Relaxed structures: P4/nmm LaOBr(001) on R-3m CuCrO2(1-102)

2 cells of LaOBr(001) on 2 of CuCrO2(1-102), with [1-10] along [11-20]; the film is strained by +1.8% and +1.4% in the plane and −2.1% along its normal. The learned potential PET-MAD placed the film on the substrate, for up to three pairs of terminations. DFT then relaxed up to 6 Å on each side of the interface, with the rest of the substrate held and the rest of the film rigid, and the same atoms of each slab alone.

The interface (12 Br, 16 Cr, 16 Cu, 12 La and 44 O atoms), relaxed in r2SCAN+rVV10:
100
Lattice="5.9385 0 0 0 5.962 0 0 0 53.76" pbc="T T F"
O 0.002 3.904 6.712
O 2.971 3.904 6.712
Cr 1.486 2.896 7.3
Cr 4.455 2.896 7.3
Cu 0.001 5.671 7.281
Cu 2.971 5.671 7.281
O 2.968 1.534 7.675
O 5.937 1.534 7.675
O 1.485 3.154 9.217
O 4.454 3.154 9.217
Cr 2.968 1.928 9.658
Cr 5.938 1.928 9.658
Cu 1.486 4.929 9.71
Cu 4.455 4.929 9.71
O 1.484 0.74 10.191
O 4.453 0.74 10.191
O 0 2.414 11.602
O 2.969 2.414 11.602
Cr 1.485 1.199 12.117
Cr 4.454 1.199 12.117
Cu 0 4.18 12.117
Cu 2.969 4.18 12.117
O 0 5.946 12.632
O 2.969 5.946 12.632
O 1.485 1.718 14.034
O 4.454 1.718 14.034
Cr 0 0.502 14.549
Cr 2.969 0.502 14.549
Cu 1.485 3.484 14.549
Cu 4.454 3.484 14.549
O 1.485 5.25 15.063
O 4.454 5.25 15.063
O 0 1.021 16.466
O 2.969 1.021 16.466
Cu 0 2.787 16.98
Cu 2.969 2.787 16.98
Cr 1.485 5.768 16.98
Cr 4.454 5.768 16.98
O 0 4.553 17.495
O 2.969 4.553 17.495
O 1.485 0.324 18.898
O 4.454 0.324 18.898
Cu 1.485 2.09 19.412
Cu 4.454 2.09 19.412
Cr 0 5.071 19.412
Cr 2.969 5.071 19.412
O 1.481 3.858 19.93
O 4.457 3.858 19.93
O 2.969 5.548 21.337
O -0.001 5.558 21.34
Cu 2.969 1.342 21.849
Cu 0 1.352 21.877
Cr 1.479 4.351 21.857
Cr 4.459 4.351 21.857
O 2.969 3.124 22.292
O 0 3.129 22.363
O 1.488 4.78 23.807
O 4.447 4.78 23.806
Cu 1.48 0.625 24.162
Cu 4.456 0.624 24.161
Cr 2.969 3.445 24.168
Cr 0 3.498 24.269
O 1.495 2.362 24.706
O 4.443 2.361 24.705
Br 5.931 4.014 27.049
Br 2.96 0.795 27.203
La 5.929 0.903 28.643
La 2.959 3.891 28.67
O 1.465 2.403 29.806
O 4.454 2.403 29.806
O 1.463 5.366 29.838
O 4.456 5.366 29.838
La 2.959 0.905 30.965
La 5.929 3.885 31.005
Br 5.929 0.905 32.456
Br 2.959 3.886 32.456
Br 2.96 0.905 34.425
Br 5.929 3.886 34.425
La 5.928 0.906 35.897
La 2.959 3.887 35.897
O 1.472 2.396 37.061
O 4.443 2.397 37.062
O 1.474 5.378 37.062
O 4.442 5.377 37.061
La 2.959 0.908 38.226
La 5.929 3.889 38.226
Br 5.929 0.905 39.698
Br 2.959 3.886 39.698
Br 2.96 0.905 41.667
Br 5.929 3.886 41.667
La 5.929 0.908 43.136
La 2.96 3.889 43.136
O 1.48 2.4 44.306
O 4.449 2.397 44.309
O 1.48 5.378 44.309
O 4.449 5.381 44.306
La 2.965 0.911 45.472
La 5.934 3.892 45.472
Br 5.932 0.905 47.039
Br 2.962 3.886 47.039

The strained slab of P4/nmm LaOBr(001) alone (12 Br, 12 La and 12 O atoms), relaxed in r2SCAN+rVV10:
36
Lattice="5.9385 0 0 0 5.962 0 0 0 33.6" pbc="T T F"
Br 2.958 0.909 6.822
Br 5.928 3.89 6.822
La 5.929 0.914 8.391
La 2.96 3.895 8.391
O 1.476 2.402 9.555
O 4.444 2.402 9.556
O 1.475 5.383 9.556
O 4.446 5.383 9.555
La 2.96 0.913 10.724
La 5.929 3.894 10.724
Br 5.928 0.909 12.194
Br 2.959 3.89 12.194
Br 2.959 0.91 14.164
Br 5.928 3.891 14.164
La 5.927 0.91 15.635
La 2.958 3.891 15.635
O 1.472 2.401 16.799
O 4.442 2.401 16.8
O 1.473 5.382 16.8
O 4.441 5.381 16.799
La 2.959 0.912 17.965
La 5.928 3.893 17.965
Br 5.928 0.909 19.436
Br 2.959 3.89 19.436
Br 2.959 0.91 21.406
Br 5.928 3.891 21.406
La 5.928 0.912 22.875
La 2.959 3.893 22.875
O 1.479 2.404 24.044
O 4.448 2.401 24.047
O 1.479 5.382 24.047
O 4.448 5.385 24.044
La 2.964 0.915 25.21
La 5.933 3.896 25.21
Br 5.931 0.909 26.778
Br 2.962 3.89 26.778
